Relaxed crystal structures

Lu3MgPd4 (Im-3m), relaxed in r2SCAN:
{"group": "Im-3m", "cell": {"a": 6.727}, "sites": [["Mg", "2a", 0, 0, 0], ["Lu", "6b", 0, 0.5, 0.5], ["Pd", "8c", 0.25, 0.25, 0.25]]}

LuPd (Pm-3m), relaxed in PBEsol:
{"group": "Pm-3m", "cell": {"a": 3.389}, "sites": [["Lu", "1a", 0, 0, 0], ["Pd", "1b", 0.5, 0.5, 0.5]]}

CaLu3Pd4 (Im-3m), relaxed in PBEsol:
{"group": "Im-3m", "cell": {"a": 6.802}, "sites": [["Ca", "2a", 0, 0, 0], ["Lu", "6b", 0, 0.5, 0.5], ["Pd", "8c", 0.25, 0.25, 0.25]]}

Lu3ScPd4 (Im-3m), relaxed in PBEsol:
{"group": "Im-3m", "cell": {"a": 6.718}, "sites": [["Sc", "2a", 0, 0, 0], ["Lu", "6b", 0, 0.5, 0.5], ["Pd", "8c", 0.25, 0.25, 0.25]]}

CaLu2Pd3 (P4/mmm), relaxed in r2SCAN:
{"group": "P4/mmm", "cell": {"a": 3.435, "c": 10.497}, "sites": [["Ca", "1a", 0, 0, 0], ["Lu", "2g", 0, 0, 0.3371], ["Pd", "2h", 0.5, 0.5, 0.1914], ["Pd", "1d", 0.5, 0.5, 0.5]]}

SrLu2Pd3 (P4/mmm), relaxed in r2SCAN:
{"group": "P4/mmm", "cell": {"a": 3.482, "c": 10.778}, "sites": [["Sr", "1a", 0, 0, 0], ["Lu", "2g", 0, 0, 0.3427], ["Pd", "2h", 0.5, 0.5, 0.2077], ["Pd", "1d", 0.5, 0.5, 0.5]]}

LiLu2Pd3 (P4/mmm), relaxed in PBEsol:
{"group": "P4/mmm", "cell": {"a": 3.364, "c": 9.263}, "sites": [["Li", "1a", 0, 0, 0], ["Lu", "2g", 0, 0, 0.3164], ["Pd", "2h", 0.5, 0.5, 0.1493], ["Pd", "1d", 0.5, 0.5, 0.5]]}

Lu2MgPd3 (P4/mmm), relaxed in PBEsol:
{"group": "P4/mmm", "cell": {"a": 3.345, "c": 9.787}, "sites": [["Mg", "1a", 0, 0, 0], ["Lu", "2g", 0, 0, 0.3243], ["Pd", "2h", 0.5, 0.5, 0.1533], ["Pd", "1d", 0.5, 0.5, 0.5]]}

CaLu3Pd4 (Im-3m), relaxed in r2SCAN:
{"group": "Im-3m", "cell": {"a": 6.859}, "sites": [["Ca", "2a", 0, 0, 0], ["Lu", "6b", 0, 0.5, 0.5], ["Pd", "8c", 0.25, 0.25, 0.25]]}
